Relaxed structures: Pm-3m SrMg(110) on Pbcn W2C(101)

5 cells of SrMg(110) on 3 of W2C(101), with [1-10] along [010]; the film is strained by +2.6% and +0.6% in the plane and −0.5% along its normal. The learned potential PET-MAD placed the film on the substrate, for up to three pairs of terminations. DFT then relaxed up to 6 Å on each side of the interface, with the rest of the substrate held and the rest of the film rigid, and the same atoms of each slab alone.

The interface (42 C, 20 Mg, 20 Sr and 84 W atoms), relaxed in r2SCAN+rVV10:
166
Lattice="6.063 0 0 0 21.0244 0 0 0 35.84" pbc="T T F"
C 2.153 1.504 6.891
C 2.153 8.512 6.891
C 2.153 15.521 6.891
W 3.8 2.775 7.039
W 3.8 9.783 7.039
W 3.8 16.791 7.039
W 0.66 2.984 7.119
C 0.709 5.002 7.113
W 0.66 9.992 7.119
C 0.709 12.01 7.113
W 0.66 17.001 7.119
C 0.709 19.018 7.113
W 0.856 6.998 7.55
W 0.856 14.007 7.55
W 0.856 21.015 7.55
W 3.634 0.186 7.666
W 3.634 7.194 7.666
W 3.634 14.202 7.666
W 2.312 4.924 8.536
W 2.312 11.932 8.536
W 2.312 18.94 8.536
W 5.313 4.869 8.676
W 5.313 11.877 8.676
W 5.313 18.885 8.676
C 3.771 3.426 8.931
C 5.327 6.933 8.911
C 3.771 10.434 8.931
C 5.327 13.941 8.911
C 3.771 17.442 8.931
C 5.327 20.949 8.911
W 2.248 1.967 9.212
W 5.353 2.012 9.165
W 2.248 8.975 9.212
W 5.353 9.02 9.165
W 2.248 15.983 9.212
W 5.353 16.028 9.165
W 0.76 6.766 10.405
W 3.778 6.793 10.366
W 0.76 13.774 10.405
W 3.778 13.801 10.366
W 0.76 20.782 10.405
W 3.778 20.809 10.366
C 2.295 5.332 10.632
C 2.295 12.34 10.632
C 2.295 19.348 10.632
C 0.743 1.848 10.696
C 0.743 8.856 10.696
C 0.743 15.864 10.696
W 0.746 3.945 10.922
W 0.746 10.954 10.922
W 0.746 17.962 10.922
W 3.785 3.887 10.969
W 3.785 10.895 10.969
W 3.785 17.904 10.969
W 2.287 1.732 12.108
W 2.287 8.741 12.108
W 2.287 15.749 12.108
W 5.318 1.69 12.156
W 5.318 8.698 12.156
W 5.318 15.706 12.156
C 3.766 0.271 12.415
C 5.329 3.775 12.415
C 3.766 7.279 12.415
C 5.329 10.784 12.415
C 3.766 14.287 12.415
C 5.329 17.792 12.415
W 2.287 5.818 12.722
W 5.318 5.861 12.674
W 2.287 12.826 12.722
W 5.318 12.869 12.674
W 2.287 19.834 12.722
W 5.318 19.877 12.674
W 3.78 10.654 13.848
W 3.776 17.664 13.848
W 0.743 3.598 13.9
W 3.779 3.652 13.856
W 0.738 10.605 13.898
W 0.756 17.613 13.884
C 0.738 5.694 14.149
C 0.747 12.699 14.145
C 0.75 19.709 14.148
C 2.29 2.199 14.214
C 2.284 9.213 14.21
C 2.294 16.214 14.22
W 0.744 0.77 14.395
W 0.75 7.782 14.411
W 0.748 14.786 14.39
W 3.784 0.748 14.469
W 3.774 7.763 14.475
W 3.778 14.759 14.466
W 2.27 5.579 15.596
W 5.344 5.56 15.643
W 5.337 12.55 15.629
W 2.286 12.614 15.59
W 2.28 19.588 15.603
W 5.361 19.565 15.642
C 5.338 0.611 15.919
C 3.799 4.131 15.885
C 5.333 7.633 15.907
C 3.775 11.143 15.88
C 5.331 14.633 15.885
C 3.804 18.143 15.88
W 5.335 9.713 16.145
W 5.368 16.712 16.141
W 5.359 2.689 16.155
W 2.357 2.638 16.303
W 2.313 9.667 16.305
W 2.367 16.64 16.321
W 3.657 0.395 17.2
W 3.65 7.442 17.191
W 3.706 14.427 17.219
W 0.828 0.526 17.31
W 0.826 7.558 17.301
W 0.813 14.518 17.263
W 0.721 4.539 17.705
W 0.686 11.601 17.667
W 0.721 18.531 17.686
C 0.681 2.514 17.764
W 3.807 4.778 17.797
C 2.178 6.05 17.847
C 0.735 9.552 17.794
W 3.782 11.761 17.802
C 0.785 16.494 17.783
W 3.816 18.75 17.796
C 2.192 13.078 17.935
C 2.187 20.044 17.869
Mg 5.073 9.154 19.154
Mg 5.141 16.513 19.19
Mg 5.251 20.959 19.619
Mg 5.305 13.292 19.719
Sr 2.285 2.397 19.882
Sr 2.157 15.27 20.09
Mg 5.375 4.557 20.218
Sr 2.042 10.443 20.213
Sr 2.255 6.597 20.364
Sr 2.146 19.44 20.505
Sr 5.096 10.888 22.909
Mg 2.018 4.395 23.037
Mg 2.037 12.989 22.99
Sr 5.129 15.073 23.043
Sr 5.123 2.356 23.058
Sr 5.157 6.71 23.144
Sr 5.142 19.229 23.064
Mg 2.065 0.472 23.204
Mg 2.083 17.09 23.235
Mg 2.07 8.78 23.266
Sr 2.17 2.442 26.033
Sr 2.17 6.647 26.033
Sr 2.17 10.852 26.033
Sr 2.17 15.057 26.033
Sr 2.17 19.262 26.033
Mg 5.205 0.34 26.102
Mg 5.205 4.545 26.102
Mg 5.205 8.749 26.102
Mg 5.205 12.954 26.102
Mg 5.205 17.159 26.102
Mg 2.167 0.34 28.85
Mg 2.167 4.545 28.85
Mg 2.167 8.75 28.85
Mg 2.167 12.955 28.85
Mg 2.167 17.16 28.85
Sr 5.2 2.444 28.993
Sr 5.2 6.649 28.993
Sr 5.2 10.854 28.993
Sr 5.2 15.059 28.993
Sr 5.2 19.264 28.993

The strained slab of Pm-3m SrMg(110) alone (20 Mg and 20 Sr atoms), relaxed in r2SCAN+rVV10:
40
Lattice="6.063 0 0 0 21.0244 0 0 0 22.4" pbc="T T F"
Sr 2.14 2.458 6.758
Sr 2.141 6.661 6.76
Sr 2.142 10.868 6.755
Sr 2.14 15.072 6.757
Sr 2.14 19.276 6.759
Mg 5.171 0.358 6.947
Mg 5.172 4.56 6.946
Mg 5.173 8.762 6.946
Mg 5.172 12.977 6.947
Mg 5.171 17.166 6.95
Mg 2.141 0.357 9.608
Mg 2.141 4.558 9.609
Mg 2.141 8.767 9.607
Mg 2.14 12.97 9.606
Mg 2.141 17.172 9.607
Sr 5.172 2.458 9.748
Sr 5.172 6.662 9.748
Sr 5.172 10.868 9.745
Sr 5.171 19.277 9.746
Sr 5.171 15.071 9.751
Mg 5.171 0.355 12.74
Sr 2.136 2.458 12.671
Mg 5.171 4.56 12.74
Sr 2.136 6.663 12.671
Mg 5.171 8.765 12.74
Sr 2.136 10.867 12.671
Mg 5.171 12.97 12.74
Sr 2.136 15.072 12.671
Mg 5.171 17.175 12.74
Sr 2.136 19.277 12.671
Mg 2.132 0.356 15.488
Mg 2.132 4.561 15.488
Mg 2.132 8.765 15.488
Mg 2.132 12.97 15.488
Mg 2.132 17.175 15.488
Sr 5.166 2.459 15.631
Sr 5.166 6.664 15.631
Sr 5.166 10.869 15.631
Sr 5.166 15.074 15.631
Sr 5.166 19.279 15.631

The interface (42 C, 20 Mg, 20 Sr and 84 W atoms), relaxed in r2SCAN+rVV10:
166
Lattice="6.063 0 0 0 21.0244 0 0 0 35.84" pbc="T T F"
C 2.151 1.391 6.84
C 2.151 8.399 6.84
C 2.151 15.407 6.84
C 0.673 4.933 6.991
C 0.673 11.941 6.991
C 0.673 18.95 6.991
W 0.808 2.894 7.054
W 0.808 9.902 7.054
W 0.808 16.91 7.054
W 0.758 6.919 7.393
W 0.758 13.927 7.393
W 0.758 20.935 7.393
W 3.597 0.171 7.546
W 3.597 7.179 7.546
W 3.597 14.187 7.546
W 2.331 4.923 8.45
W 2.331 11.931 8.45
W 2.331 18.939 8.45
C 3.792 3.446 8.649
W 5.308 4.829 8.579
C 3.792 10.454 8.649
W 5.308 11.837 8.579
C 3.792 17.462 8.649
W 5.308 18.845 8.579
C 5.316 6.939 8.78
C 5.316 13.947 8.78
C 5.316 20.955 8.78
W 2.308 2.037 8.994
W 5.318 2.058 8.963
W 2.308 9.045 8.994
W 5.318 9.066 8.963
W 2.308 16.053 8.994
W 5.318 16.075 8.963
W 3.797 6.783 10.21
W 3.797 13.791 10.21
W 3.797 20.799 10.21
W 0.769 6.781 10.258
W 0.769 13.789 10.258
W 0.769 20.797 10.258
C 0.747 1.851 10.489
C 2.289 5.332 10.499
C 0.747 8.859 10.489
C 2.289 12.34 10.499
C 0.747 15.867 10.489
C 2.289 19.348 10.499
W 0.733 3.931 10.763
W 3.775 3.883 10.829
W 0.733 10.939 10.763
W 3.775 10.891 10.829
W 0.733 17.947 10.763
W 3.775 17.899 10.829
W 2.287 1.732 11.948
W 2.287 8.741 11.948
W 2.287 15.749 11.948
W 5.318 1.69 11.996
W 5.318 8.698 11.996
W 5.318 15.706 11.996
C 3.766 0.271 12.255
C 5.329 3.775 12.255
C 3.766 7.279 12.255
C 5.329 10.784 12.255
C 3.766 14.287 12.255
C 5.329 17.792 12.255
W 5.318 5.861 12.514
W 5.318 12.869 12.514
W 5.318 19.877 12.514
W 2.287 5.818 12.561
W 2.287 12.826 12.561
W 2.287 19.834 12.561
W 0.745 3.596 13.732
W 3.795 3.618 13.685
W 0.729 10.619 13.748
W 3.8 10.644 13.703
W 3.801 17.648 13.707
W 0.734 17.621 13.752
C 2.295 2.165 13.982
C 0.747 5.69 13.989
C 2.292 9.194 13.967
C 0.74 12.707 14.017
C 2.294 16.189 13.976
C 0.74 19.708 14.018
W 3.806 0.734 14.326
W 0.731 0.772 14.28
W 0.742 7.781 14.253
W 3.797 7.761 14.303
W 0.727 14.794 14.29
W 3.804 14.751 14.336
W 2.3 5.566 15.426
W 5.362 5.548 15.478
W 5.347 12.542 15.513
W 2.294 12.602 15.47
W 2.303 19.626 15.466
W 5.361 19.57 15.528
C 3.827 4.137 15.712
C 5.304 0.62 15.817
C 5.304 7.636 15.754
C 3.802 11.144 15.751
C 5.303 14.629 15.83
C 3.808 18.171 15.751
W 2.306 2.684 16.008
W 5.389 2.72 16.018
W 2.252 9.716 15.985
W 2.266 16.732 15.995
W 5.377 9.726 16.061
W 5.366 16.732 16.078
W 0.833 7.447 17.068
W 3.708 7.451 17.136
W 0.833 0.487 17.16
W 3.686 0.535 17.207
W 0.832 14.445 17.166
W 3.719 14.435 17.238
C 0.742 2.545 17.603
W 0.731 4.62 17.552
C 2.278 6.015 17.619
C 0.735 9.48 17.628
C 0.755 16.535 17.605
W 3.775 4.595 17.699
W 0.714 11.553 17.683
C 2.277 12.963 17.659
W 0.75 18.627 17.663
C 2.296 20.057 17.665
W 3.716 11.48 17.77
W 3.749 18.59 17.761
W 2.566 9.27 18.535
W 2.577 16.402 18.534
W 2.538 2.575 18.609
Mg 2.27 0.107 19.741
Mg 2.336 6.257 19.817
Mg 2.268 13.869 19.805
Sr 5.448 8.56 19.888
Sr 5.459 16.297 19.934
Sr 5.496 2.882 19.98
Sr 5.303 20.223 20.306
Sr 5.265 12.577 20.451
Mg 2.255 18.388 20.469
Mg 2.163 10.962 20.571
Sr 2.542 3.704 22.643
Mg 5.643 5.899 22.758
Sr 2.554 8.127 22.956
Sr 2.591 16.217 22.998
Mg 5.677 10.22 23.147
Mg 5.686 18.301 23.171
Mg 5.577 1.625 23.286
Mg 5.644 14.376 23.346
Sr 2.507 20.56 23.26
Sr 2.559 12.316 23.471
Sr 5.518 3.786 26.091
Sr 5.518 7.991 26.091
Sr 5.518 12.196 26.091
Sr 5.518 16.401 26.091
Sr 5.518 20.605 26.091
Mg 2.49 1.683 26.16
Mg 2.49 5.888 26.16
Mg 2.49 10.093 26.16
Mg 2.49 14.298 26.16
Mg 2.49 18.503 26.16
Mg 5.514 1.684 28.907
Mg 5.514 5.889 28.907
Mg 5.514 10.094 28.907
Mg 5.514 14.299 28.907
Mg 5.514 18.503 28.907
Sr 2.485 3.788 29.051
Sr 2.485 7.992 29.051
Sr 2.485 12.197 29.051
Sr 2.485 16.402 29.051
Sr 2.485 20.607 29.051

The interface (42 C, 20 Mg, 20 Sr and 84 W atoms), relaxed in r2SCAN+rVV10:
166
Lattice="6.063 0 0 0 21.0244 0 0 0 35.84" pbc="T T F"
W 2.565 5.11 6.841
W 2.565 12.118 6.841
W 2.565 19.126 6.841
C 2.232 1.536 7.633
W 3.74 2.931 7.645
C 2.232 8.544 7.633
W 3.74 9.939 7.645
C 2.232 15.552 7.633
W 3.74 16.947 7.645
W 0.682 2.938 7.745
C 0.724 5.04 7.679
W 0.682 9.946 7.745
C 0.724 12.048 7.679
W 0.682 16.954 7.745
C 0.724 19.056 7.679
W 0.874 0.052 8.24
W 3.622 0.082 8.223
W 0.874 7.06 8.24
W 3.622 7.09 8.223
W 0.874 14.068 8.24
W 3.622 14.098 8.223
W 2.29 4.843 9.332
W 5.388 4.824 9.268
W 5.388 11.832 9.268
W 2.29 11.852 9.332
W 5.388 18.84 9.268
W 2.29 18.86 9.332
C 5.292 6.902 9.544
C 5.292 13.91 9.544
C 5.292 20.918 9.544
C 3.818 3.395 9.612
C 3.818 10.403 9.612
C 3.818 17.411 9.612
W 5.374 1.988 9.824
W 5.374 8.996 9.824
W 5.374 16.004 9.824
W 2.283 1.952 9.913
W 2.283 8.96 9.913
W 2.283 15.968 9.913
W 3.779 6.801 11.027
W 3.779 13.809 11.027
W 3.779 20.817 11.027
W 0.74 6.759 11.06
W 0.74 13.767 11.06
W 0.74 20.775 11.06
C 0.743 1.841 11.362
C 2.298 5.354 11.378
C 0.743 8.849 11.362
C 2.298 12.362 11.378
C 0.743 15.857 11.362
C 2.298 19.37 11.378
W 0.746 3.939 11.608
W 0.746 10.947 11.608
W 0.746 17.956 11.608
W 3.793 3.882 11.651
W 3.793 10.89 11.651
W 3.793 17.898 11.651
W 2.287 1.732 12.789
W 5.318 1.69 12.837
W 2.287 8.741 12.789
W 5.318 8.698 12.837
W 2.287 15.749 12.789
W 5.318 15.706 12.837
C 3.766 0.271 13.096
C 5.329 3.775 13.096
C 3.766 7.279 13.096
C 5.329 10.784 13.096
C 3.766 14.287 13.096
C 5.329 17.792 13.096
W 5.325 5.862 13.349
W 2.286 5.82 13.412
W 2.294 12.831 13.404
W 5.326 12.871 13.356
W 2.298 19.834 13.412
W 5.331 19.878 13.362
W 3.738 3.665 14.524
W 3.744 10.666 14.525
W 0.703 3.61 14.605
W 0.727 10.623 14.588
W 0.725 17.62 14.609
W 3.759 17.675 14.551
C 2.269 2.203 14.861
C 0.735 5.689 14.871
C 2.264 9.207 14.856
C 0.749 12.702 14.863
C 2.282 16.219 14.88
C 0.757 19.706 14.877
W 0.741 0.777 15.098
W 3.792 0.754 15.138
W 0.729 7.78 15.086
W 3.771 7.756 15.129
W 0.753 14.789 15.099
W 3.8 14.768 15.142
W 2.306 5.561 16.339
W 5.334 12.522 16.347
W 2.35 12.551 16.322
W 2.348 19.566 16.342
W 5.3 5.51 16.353
W 5.344 19.532 16.365
C 5.284 0.604 16.589
C 3.78 4.131 16.64
C 5.253 7.612 16.567
C 3.81 11.107 16.639
C 5.304 14.607 16.595
W 5.35 9.709 16.741
C 3.822 18.125 16.67
W 5.304 2.716 16.812
W 5.346 16.703 16.816
W 2.333 2.67 16.912
W 2.314 9.653 16.915
W 2.352 16.667 16.954
W 3.532 7.576 17.832
W 3.585 0.541 17.865
W 3.599 14.503 17.862
W 0.739 0.551 17.959
W 0.646 7.545 17.968
W 0.754 14.518 17.977
W 0.855 4.657 18.308
W 0.911 11.595 18.277
W 0.927 18.621 18.327
C 0.619 2.596 18.369
C 0.56 9.566 18.416
C 0.601 16.566 18.429
C 2.182 6.193 18.52
C 2.33 13.053 18.477
C 2.285 20.137 18.488
Sr 4.206 11.165 19.523
Sr 4.217 18.7 19.588
Mg 2.159 2.59 19.878
Sr 4.178 5.434 19.953
Mg 1.859 8.964 20.084
Mg 1.972 16.325 20.093
Sr 5.152 1.797 20.508
Mg 1.859 20.733 20.545
Mg 1.81 13.157 20.582
Sr 5.019 15.064 20.653
Mg 4.094 8.517 22.587
Sr 1.193 6.157 22.722
Mg 4.119 12.517 23.039
Sr 1.151 10.577 23.116
Sr 1.067 18.675 23.099
Mg 4.057 20.617 23.064
Mg 4.276 4.05 23.23
Mg 4.037 16.947 23.239
Sr 1.405 1.956 23.368
Sr 1.314 14.688 23.498
Sr 4.38 2.004 26.104
Sr 4.38 6.209 26.104
Sr 4.38 10.414 26.104
Sr 4.38 14.619 26.104
Sr 4.38 18.824 26.104
Mg 1.352 4.106 26.174
Mg 1.352 8.311 26.174
Mg 1.352 12.516 26.174
Mg 1.352 16.721 26.174
Mg 1.352 20.926 26.174
Mg 4.377 4.107 28.921
Mg 4.377 8.312 28.921
Mg 4.377 12.517 28.921
Mg 4.377 16.721 28.921
Mg 4.377 20.926 28.921
Sr 1.347 2.006 29.065
Sr 1.347 6.211 29.065
Sr 1.347 10.415 29.065
Sr 1.347 14.62 29.065
Sr 1.347 18.825 29.065
